Relaxed surfaces of WGa4 (Im-3m)

Miller indices refer to the conventional cell with roughly a = 5.8 Å. A slab's termination, or an adsorbate's site, needn't be the most stable one. Unless it was free, the lattice is the bulk crystal's, which may come from another functional.

A (110) slab (16 Ga and 4 W atoms), relaxed in r2SCAN:
20
Lattice="5.0614 0 0 -1.6871 4.7719 0 0 0 31.2705" pbc="T T F"
Ga 1.774 2.509 8.43
Ga 2.614 0.122 9.407
Ga -0.756 2.506 9.407
W 0.083 0.118 9.452
Ga 0.906 1.281 11.522
Ga 2.634 3.725 11.521
Ga 2.614 0.117 13.574
Ga -0.761 2.503 13.574
W 1.77 2.504 13.57
Ga 0.927 1.311 15.636
Ga 2.614 3.697 15.635
W 0.083 0.118 17.701
Ga 2.614 0.117 17.697
Ga -0.761 2.503 17.697
Ga 0.947 1.339 19.75
Ga 2.593 3.667 19.748
W 1.771 2.504 21.819
Ga 2.618 0.12 21.864
Ga -0.76 2.508 21.864
Ga 0.087 0.123 22.84

A (110) slab (16 Ga and 4 W atoms), relaxed in r2SCAN with the first 10 atoms held:
20
Lattice="5.0614 0 0 -1.6871 4.7719 0 0 0 29.2042" pbc="T T F"
Ga 2.531 0 11.503
Ga -0.844 2.386 11.503
W 1.687 2.386 11.503
Ga 0.844 1.193 13.569
Ga 2.531 3.579 13.569
W 0 0 15.635
Ga 2.531 0 15.635
Ga -0.844 2.386 15.635
Ga 0.844 1.193 17.702
Ga 2.531 3.579 17.702
W 0 0 7.422
Ga 2.531 0 7.43
Ga -0.844 2.386 7.43
Ga 0.831 1.175 9.429
Ga 2.544 3.597 9.429
Ga 2.531 0 19.72
Ga -0.844 2.386 19.72
W 1.687 2.386 19.809
Ga 0.704 0.995 21.588
Ga 2.67 3.777 21.588

A (211) slab (24 Ga and 6 W atoms), relaxed in r2SCAN with the first 10 atoms held:
30
Lattice="5.0614 0 0 0 8.2652 0 0 0 27.8628" pbc="T T F"
Ga 0.844 0 12.142
W 3.374 0 12.142
Ga 0.844 4.133 12.142
Ga 4.218 2.066 13.335
Ga 4.218 6.199 13.335
Ga 2.531 0 14.528
W 0 4.133 14.528
Ga 2.531 4.133 14.528
Ga 0.844 2.066 15.721
Ga 0.844 6.199 15.721
Ga 2.162 8.192 7.129
W 4.69 8.09 7.441
Ga 3.182 5.867 8.125
Ga 0.816 1.942 8.515
Ga 0.674 6.128 8.523
Ga 4.275 3.932 9.704
W 1.736 4.133 9.712
Ga 4.166 0.027 9.794
Ga 2.524 2.057 10.918
Ga 2.523 6.158 11.034
Ga 4.207 -0.001 16.862
Ga 4.199 4.132 16.904
W 1.675 8.264 16.917
Ga 2.505 6.218 18.149
Ga 2.505 2.044 18.152
Ga 0.894 4.135 19.169
Ga 0.669 -0.001 19.305
W 3.439 4.132 19.255
Ga 4.547 2.052 20.139
Ga 4.536 6.217 20.138

A (321) slab (56 Ga and 14 W atoms), relaxed in r2SCAN:
70
Lattice="10.1228 0 0 3.3743 12.6254 0 0 0 25.6739" pbc="T T F"
Ga 2.917 6.924 7.959
W 6.91 8.932 8.129
Ga 4.429 9.052 8.073
Ga 9.47 9.076 8.056
Ga 7.513 2.776 8.272
W 12.003 9.231 8.258
Ga 3.436 11.527 8.436
Ga 2.756 2.724 8.523
Ga 6.14 11.185 8.815
Ga 10.766 11.443 8.752
Ga 3.945 4.9 8.987
Ga 9.038 4.603 9.113
Ga 4.24 0.73 9.612
W 1.651 0.752 9.671
Ga 9.236 1.077 9.696
Ga 5.921 7.244 9.686
Ga 10.949 7.329 9.667
W 6.738 0.985 9.793
Ga 7.616 9.422 10.42
Ga 0.871 3.07 10.506
Ga 5.818 3.193 10.509
Ga 12.645 9.493 10.596
W 10.144 5.401 11.214
Ga 2.536 5.464 11.331
W 5.065 5.459 11.305
Ga 9.317 11.749 11.274
Ga 7.586 5.464 11.351
Ga 4.233 11.699 11.368
Ga 2.567 1.272 11.99
Ga 9.305 7.667 12.011
Ga 7.575 1.353 12.088
Ga 4.235 7.706 12.081
Ga 4.218 3.607 12.837
Ga 9.279 3.607 12.837
Ga 5.905 9.92 12.837
W 8.438 9.911 12.76
Ga 10.966 9.92 12.837
W 3.372 9.929 12.914
Ga 10.984 5.862 13.586
Ga 7.575 12.134 13.593
Ga 5.869 5.942 13.683
Ga 12.627 12.173 13.663
Ga 0.849 1.751 14.322
Ga 5.899 1.75 14.343
Ga 7.577 8.141 14.306
W 3.37 1.756 14.369
Ga 2.493 8.09 14.399
W 8.415 1.813 14.46
Ga 9.288 10.347 15.078
Ga 2.617 4.022 15.165
Ga 7.565 4.144 15.167
Ga 4.194 10.418 15.254
W 1.698 6.229 15.881
Ga 9.323 6.137 15.978
W 6.784 6.462 16.003
Ga 10.984 12.511 16.007
Ga 5.889 12.596 15.988
Ga 4.196 6.485 16.062
Ga 9.521 2.611 16.561
Ga 4.491 2.315 16.687
Ga 11.167 8.397 16.922
Ga 5.67 8.655 16.859
Ga 5.679 4.49 17.151
Ga 8.374 8.313 17.238
Ga 11.045 4.438 17.401
W 9.929 10.608 17.416
W 4.9 10.908 17.545
Ga 7.381 10.788 17.601
Ga 12.463 10.764 17.618
Ga 5.519 0.29 17.715

A (111) slab (56 Ga and 14 W atoms), relaxed in r2SCAN:
70
Lattice="8.2652 0 0 0 14.3158 0 0 0 26.55" pbc="T T F"
W 7.914 14.233 7.679
Ga 5.761 12.98 7.941
Ga 0.1 2.41 8.071
Ga 1.925 13.224 8.144
Ga 6.318 5.927 8.449
Ga 3.958 9.509 8.56
Ga 8.006 11.681 8.665
Ga 5.913 1.238 8.762
W 0.225 4.84 9.054
W 3.881 11.925 9.168
Ga 4.487 7.264 9.431
Ga 2.314 3.375 9.563
Ga 8.218 7.41 9.608
Ga 6.363 3.645 9.84
Ga 1.901 10.713 9.892
Ga 3.864 14.26 9.932
Ga 5.896 10.784 10.038
Ga 8.242 0.02 10.057
Ga 2.263 6.094 10.141
W 4.286 2.304 10.694
W 8.061 9.683 10.711
Ga 6.071 8.354 11.439
Ga 0.042 4.714 11.475
Ga 4.282 4.677 11.484
Ga 2.097 1.22 11.619
Ga 1.892 8.537 11.576
Ga 6.21 1.123 11.731
Ga 3.978 11.961 11.695
Ga 8.154 11.967 11.735
W 3.977 7.137 12.184
W 8.255 14.311 12.54
Ga 6.145 5.981 13.081
Ga 0.034 2.375 13.243
Ga 4.176 2.375 13.243
Ga 2.022 5.934 13.183
Ga 4.019 9.533 13.243
Ga 8.031 9.533 13.243
Ga 2.022 13.131 13.303
Ga 6.145 13.084 13.405
W 8.255 4.755 13.946
W 3.977 11.929 14.302
Ga 6.21 3.626 14.755
Ga 3.978 7.104 14.791
Ga 8.154 7.099 14.751
Ga 2.097 3.529 14.867
Ga 1.892 10.528 14.91
Ga 0.042 0.035 15.011
Ga 4.282 0.072 15.002
Ga 6.071 10.711 15.047
W 4.286 2.446 15.792
W 8.061 9.382 15.774
Ga 2.263 12.972 16.344
Ga 8.242 4.729 16.428
Ga 5.896 8.281 16.448
Ga 6.363 1.104 16.646
Ga 3.864 4.805 16.554
Ga 1.901 8.352 16.594
Ga 2.314 1.375 16.923
Ga 8.218 11.656 16.878
Ga 4.487 11.801 17.055
W 3.881 7.14 17.317
W 0.225 14.226 17.432
Ga 5.913 3.511 17.724
Ga 8.006 7.384 17.82
Ga 3.958 9.556 17.926
Ga 6.318 13.138 18.036
Ga 1.925 5.841 18.342
Ga 0.1 2.34 18.415
Ga 5.761 6.085 18.545
W 7.914 4.832 18.807

A (310) slab (48 Ga and 12 W atoms), relaxed in r2SCAN:
60
Lattice="5.8444 0 0 0 18.4817 0 0 0 25.829" pbc="T T F"
W 2.975 15.073 7.417
Ga 2.977 17.748 7.666
Ga 1.456 13.159 8.111
Ga 4.512 13.177 8.097
Ga 0.382 1.829 8.314
Ga 3.668 3.924 8.3
Ga 3.022 10.957 8.499
W 2.967 1.622 9.028
Ga 4.374 6.197 9.123
W 0.046 11.249 9.172
Ga 1.531 15.647 9.28
Ga 4.407 15.645 9.292
Ga 1.036 6.643 9.436
Ga 4.554 9.136 9.928
Ga 1.47 9.301 10.042
Ga 4.468 18.393 10.097
Ga 1.537 18.374 10.179
Ga 1.553 2.739 10.851
Ga 4.409 2.712 10.867
W 2.947 7.401 10.95
Ga 4.445 12.059 11.047
Ga 1.475 12.082 11.061
W 0.054 16.568 11.071
Ga 1.549 5.52 11.911
Ga 4.429 5.541 11.885
Ga 4.439 14.749 12.039
Ga 1.517 14.754 12.04
W 0.052 3.654 12.708
Ga 4.456 8.306 12.793
Ga 4.411 17.533 12.813
Ga 1.534 8.27 12.885
Ga 1.489 17.525 12.865
W 2.974 12.922 12.97
Ga 1.516 1.827 13.639
Ga 4.439 1.822 13.638
Ga 1.507 11.035 13.793
Ga 4.471 11.056 13.767
W 2.976 0.008 14.607
Ga 1.523 4.517 14.63
Ga 4.397 4.494 14.617
W 0.025 9.175 14.728
Ga 4.475 13.837 14.827
Ga 1.487 13.864 14.811
Ga 4.459 16.683 15.499
Ga 4.392 7.275 15.636
Ga 1.546 16.665 15.581
Ga 1.631 7.44 15.75
Ga 3.958 9.933 16.242
Ga 1.485 0.931 16.386
Ga 4.453 0.929 16.398
W 2.968 5.327 16.506
Ga 1.451 10.379 16.555
W 0.045 14.954 16.65
Ga 0.1 5.619 17.179
Ga 0.746 12.652 17.378
Ga 3.304 14.747 17.364
Ga 1.59 3.399 17.581
Ga 4.378 3.417 17.567
Ga 0.055 17.309 18.012
W 0.053 1.503 18.261

A (110) slab (64 Ga and 16 W atoms), relaxed in r2SCAN with the first 32 atoms held:
80
Lattice="9.6919 0 0 1.7622 9.9683 0 0 0 31.2705" pbc="T T F"
W 0 0 13.569
Ga 4.846 0 13.569
Ga 7.489 1.246 13.569
Ga 0.441 2.492 13.569
W 5.286 2.492 13.569
Ga 3.084 3.738 13.569
W 0.881 4.984 13.569
Ga 5.727 4.984 13.569
Ga 8.37 6.23 13.569
Ga 1.322 7.476 13.569
W 6.168 7.476 13.569
Ga 3.965 8.722 13.569
Ga 1.322 0.623 15.635
Ga 3.965 1.869 15.635
Ga 6.608 3.115 15.635
Ga 9.251 4.361 15.635
Ga 2.203 5.607 15.635
Ga 4.846 6.853 15.635
Ga 7.489 8.099 15.635
Ga 10.132 9.345 15.635
Ga 4.846 0 17.702
W 2.643 1.246 17.702
Ga 7.489 1.246 17.702
Ga 0.441 2.492 17.702
Ga 3.084 3.738 17.702
W 7.93 3.738 17.702
Ga 5.727 4.984 17.702
W 3.524 6.23 17.702
Ga 8.37 6.23 17.702
Ga 1.322 7.476 17.702
Ga 3.965 8.722 17.702
W 8.811 8.722 17.702
Ga 1.08 0.642 7.685
Ga 10.374 9.326 7.685
Ga 5.203 2.501 8.887
Ga 6.251 7.467 8.887
Ga 5.727 4.984 9.141
Ga 4.846 0 9.283
Ga 2.99 4.014 9.274
Ga 8.464 5.954 9.274
Ga 7.473 1.034 9.423
W 2.732 1.468 9.407
Ga 10.142 2.629 9.428
Ga 1.312 7.339 9.428
W 8.722 8.5 9.407
Ga 3.981 8.934 9.423
W 7.772 3.526 9.463
W 3.682 6.442 9.463
Ga 1.349 0.73 11.477
Ga 3.956 1.926 11.549
Ga 9.164 4.301 11.489
Ga 2.29 5.668 11.489
Ga 7.498 8.042 11.549
Ga 10.105 9.238 11.477
Ga 6.637 3.101 11.578
Ga 4.817 6.867 11.578
Ga 1.322 0.631 19.772
Ga 3.99 1.889 19.76
Ga 6.607 3.165 19.781
Ga 9.277 4.372 19.753
Ga 2.177 5.596 19.753
Ga 4.847 6.803 19.781
Ga 7.464 8.079 19.76
Ga 10.132 9.338 19.772
W 0.881 4.984 21.749
Ga 4.846 0 21.779
Ga 7.498 1.313 21.799
W 5.266 2.491 21.814
Ga 10.043 2.537 21.848
Ga 3.082 3.75 21.787
Ga 8.372 6.218 21.787
Ga 1.411 7.432 21.848
W 6.188 7.477 21.814
Ga 3.956 8.656 21.799
W 0 0 21.865
Ga 5.727 4.984 21.936
Ga 1.617 0.761 23.592
Ga 9.837 9.207 23.592
Ga 3.856 1.803 23.725
Ga 7.598 8.165 23.725
